Relaxed structures: P4/nmm BiOBr(001) on Fd-3m Ge(100)

5 cells of BiOBr(001) on 5 of Ge(100), with [1-20] along [01-3]; the film is strained by +1.9% and +1.9% in the plane and −2.3% along its normal. The learned potential PET-MAD placed the film on the substrate, for up to three pairs of terminations. DFT then relaxed up to 6 Å on each side of the interface, with the rest of the substrate held and the rest of the film rigid, and the same atoms of each slab alone.

The interface (30 Bi, 30 Br, 80 Ge, 10 H and 30 O atoms), relaxed in r2SCAN+rVV10:
180
Lattice="4.0008 8.0016 0 -8.0016 4.0008 0 0 0 60.48" pbc="T T F"
H -2.807 2.016 7.339
H -1.188 2.007 7.344
H -6.807 6.016 7.339
H -5.189 6.008 7.344
H -2.807 6.016 7.339
H -1.188 6.008 7.344
H 1.194 6.016 7.339
H 2.812 6.008 7.344
H -2.807 10.017 7.339
H -1.188 10.009 7.344
Ge -3.996 2.009 8.283
Ge 0.005 2.009 8.283
Ge -3.996 6.01 8.283
Ge 0.005 6.01 8.283
Ge -3.996 10.011 8.283
Ge 0.003 0.008 9.66
Ge -3.997 4.009 9.66
Ge 0.003 4.009 9.66
Ge -3.997 8.01 9.66
Ge 0.003 8.01 9.66
Ge -5.998 4.005 11.069
Ge -1.997 4.005 11.069
Ge 2.004 4.005 11.069
Ge -1.997 8.006 11.069
Ge 2.004 8.006 11.069
Ge -1.999 2.005 12.49
Ge -6 6.005 12.49
Ge -1.999 6.005 12.49
Ge 2.001 6.005 12.49
Ge -2 10.006 12.49
Ge -4.001 2 13.907
Ge 0 2 13.907
Ge -4.001 6.001 13.907
Ge 0 6.001 13.907
Ge -4.001 10.002 13.907
Ge 0 0 15.322
Ge -4.001 4.001 15.322
Ge 0 4.001 15.322
Ge -4.001 8.002 15.322
Ge 0 8.002 15.322
Ge -6.001 4.001 16.736
Ge -2 4.001 16.736
Ge 2 4.001 16.736
Ge -2 8.002 16.736
Ge 2 8.002 16.736
Ge -2 2 18.151
Ge -6.001 6.001 18.151
Ge -2 6.001 18.151
Ge 2 6.001 18.151
Ge -2 10.002 18.151
Ge -4.001 2 19.565
Ge 0 2 19.565
Ge -4.001 6.001 19.565
Ge 0 6.001 19.565
Ge -4.001 10.002 19.565
Ge 0 0 20.98
Ge -4.001 4.001 20.98
Ge 0 4.001 20.98
Ge -4.001 8.002 20.98
Ge 0 8.002 20.98
Ge -6.001 4.001 22.394
Ge -2 4.001 22.394
Ge 2 4.001 22.394
Ge -2 8.002 22.394
Ge 2 8.002 22.394
Ge -2 2 23.809
Ge -6.001 6.001 23.809
Ge -2 6.001 23.809
Ge 2 6.001 23.809
Ge -2 10.002 23.809
Ge 0.001 2.048 25.229
Ge -4.006 5.916 25.208
Ge 0.007 6.113 25.215
Ge -3.998 9.978 25.216
Ge -0.001 9.997 25.269
Ge -0.022 4.124 26.576
Ge -4.011 7.908 26.572
Ge 3.963 8.006 26.614
Ge -3.972 3.976 26.732
Ge 0.061 8.048 26.766
Ge 1.998 4.134 27.982
Ge -1.925 4.086 28.116
Ge -2.03 7.893 28.081
Ge -6.024 4.003 28.158
Ge 2.096 8.042 28.215
Ge -6.938 6.112 29.013
Ge -3.055 9.936 28.997
Ge -1.396 2.141 29.561
Ge -2.647 5.989 29.555
Ge 2.472 5.954 29.609
Br -0.519 5.809 31.551
Br -6.058 6.496 31.629
Br -2.7 9.061 31.733
Br -3.749 3.353 31.75
Br 2.859 8.132 31.961
Bi -0.825 2.929 33.214
Bi 2.422 5.439 33.206
Bi -6.351 3.764 33.325
Bi -3.187 6.138 33.254
Bi -0.015 8.611 33.318
O 0.777 4.182 34.416
O -2.028 4.588 34.448
O -4.391 7.761 34.431
O 0.398 1.402 34.488
O -2.413 1.79 34.495
O -4.803 4.987 34.49
O 1.188 6.963 34.464
O -1.601 7.371 34.453
O -1.193 10.163 34.523
O -3.998 10.543 34.504
Bi -3.58 3.389 35.73
Bi -0.381 5.758 35.656
Bi -6.013 6.62 35.659
Bi 2.82 8.179 35.694
Bi -2.834 8.94 35.707
Br -0.81 2.974 37.193
Br -6.411 3.775 37.193
Br 2.391 5.375 37.193
Br -3.211 6.175 37.193
Br -0.01 8.576 37.193
Br -3.611 3.381 39.696
Br -0.411 5.782 39.696
Br -6.012 6.582 39.696
Br 2.79 8.182 39.696
Br -2.811 8.983 39.696
Bi -0.814 2.978 41.208
Bi -6.415 3.778 41.208
Bi 2.387 5.379 41.208
Bi -3.214 6.179 41.208
Bi -0.014 8.579 41.208
O 0.386 1.376 42.424
O -2.414 1.778 42.424
O 0.786 4.179 42.424
O -2.014 4.577 42.424
O -4.815 4.979 42.424
O 1.187 6.977 42.424
O -1.614 7.379 42.424
O -4.415 7.778 42.424
O -1.214 10.178 42.424
O -4.015 10.58 42.424
Bi -3.611 3.379 43.641
Bi -0.411 5.779 43.641
Bi -6.012 6.58 43.641
Bi 2.79 8.18 43.641
Bi -2.811 8.98 43.641
Br -0.81 2.974 45.15
Br -6.411 3.775 45.15
Br 2.391 5.375 45.15
Br -3.211 6.175 45.15
Br -0.01 8.576 45.15
Br -3.611 3.381 47.652
Br -0.411 5.782 47.652
Br -6.012 6.582 47.652
Br 2.79 8.182 47.652
Br -2.811 8.983 47.652
Bi -0.82 2.983 49.158
Bi -6.421 3.783 49.158
Bi 2.381 5.384 49.158
Bi -3.22 6.184 49.158
Bi -0.019 8.584 49.158
O 0.384 1.38 50.37
O -2.417 1.782 50.373
O 0.784 4.182 50.373
O -2.016 4.581 50.37
O -4.817 4.982 50.373
O 1.184 6.981 50.37
O -1.616 7.383 50.373
O -4.417 7.781 50.37
O -1.216 10.182 50.37
O -4.017 10.583 50.373
Bi -3.617 3.382 51.579
Bi -0.416 5.783 51.579
Bi -6.017 6.583 51.579
Bi 2.784 8.183 51.579
Bi -2.817 8.983 51.579
Br -0.814 2.979 53.134
Br -6.415 3.78 53.134
Br 2.387 5.38 53.134
Br -3.214 6.18 53.134
Br -0.014 8.581 53.134

The strained slab of P4/nmm BiOBr(001) alone (30 Bi, 30 Br and 30 O atoms), relaxed in r2SCAN+rVV10:
90
Lattice="4.0008 8.0016 0 -8.0016 4.0008 0 0 0 34.56" pbc="T T F"
Br -3.578 3.408 6.57
Br -0.378 5.809 6.567
Br -5.979 6.608 6.568
Br 2.824 8.21 6.569
Br -2.777 9.01 6.568
Bi -0.777 3.015 8.124
Bi -6.377 3.814 8.122
Bi 2.424 5.413 8.12
Bi -3.176 6.213 8.122
Bi 0.024 8.614 8.123
O 0.422 1.411 9.332
O -2.378 1.809 9.332
O 0.823 4.212 9.332
O -1.98 4.612 9.334
O -4.778 5.011 9.332
O 1.222 7.01 9.332
O -1.578 7.411 9.332
O -4.38 7.812 9.331
O -1.18 10.213 9.331
O -3.978 10.612 9.329
Bi -3.581 3.412 10.547
Bi -0.381 5.813 10.548
Bi -5.981 6.614 10.547
Bi 2.821 8.213 10.547
Bi -2.781 9.014 10.547
Br -0.775 3.01 12.053
Br -6.376 3.811 12.053
Br 2.426 5.411 12.053
Br -3.175 6.211 12.053
Br 0.025 8.612 12.053
Br -3.576 3.417 14.555
Br -0.376 5.818 14.555
Br -5.977 6.618 14.555
Br 2.825 8.218 14.555
Br -2.776 9.018 14.555
Bi -0.779 3.014 16.068
Bi -6.38 3.814 16.068
Bi 2.422 5.415 16.068
Bi -3.179 6.215 16.068
Bi 0.021 8.615 16.068
O 0.421 1.412 17.284
O -2.379 1.814 17.283
O 0.821 4.214 17.283
O -1.979 4.613 17.284
O -4.78 5.015 17.283
O 1.222 7.013 17.284
O -1.579 7.415 17.283
O -4.38 7.814 17.284
O -1.179 10.214 17.284
O -3.98 10.616 17.283
Bi -3.576 3.415 18.501
Bi -0.376 5.815 18.501
Bi -5.977 6.615 18.501
Bi 2.825 8.216 18.501
Bi -2.776 9.016 18.501
Br -0.775 3.01 20.01
Br -6.376 3.811 20.01
Br 2.426 5.411 20.01
Br -3.175 6.211 20.01
Br 0.025 8.612 20.01
Br -3.576 3.417 22.512
Br -0.376 5.818 22.512
Br -5.977 6.618 22.512
Br 2.825 8.218 22.512
Br -2.776 9.018 22.512
Bi -0.785 3.019 24.018
Bi -6.386 3.819 24.018
Bi 2.416 5.42 24.018
Bi -3.185 6.22 24.018
Bi 0.016 8.62 24.018
O 0.419 1.416 25.23
O -2.381 1.817 25.232
O 0.819 4.218 25.232
O -1.981 4.617 25.23
O -4.782 5.018 25.232
O 1.219 7.017 25.23
O -1.581 7.419 25.232
O -4.382 7.817 25.23
O -1.181 10.218 25.23
O -3.982 10.619 25.232
Bi -3.582 3.418 26.439
Bi -0.381 5.819 26.439
Bi -5.982 6.619 26.439
Bi 2.82 8.219 26.439
Bi -2.782 9.019 26.439
Br -0.779 3.015 27.993
Br -6.38 3.815 27.993
Br 2.422 5.416 27.993
Br -3.179 6.216 27.993
Br 0.021 8.616 27.993
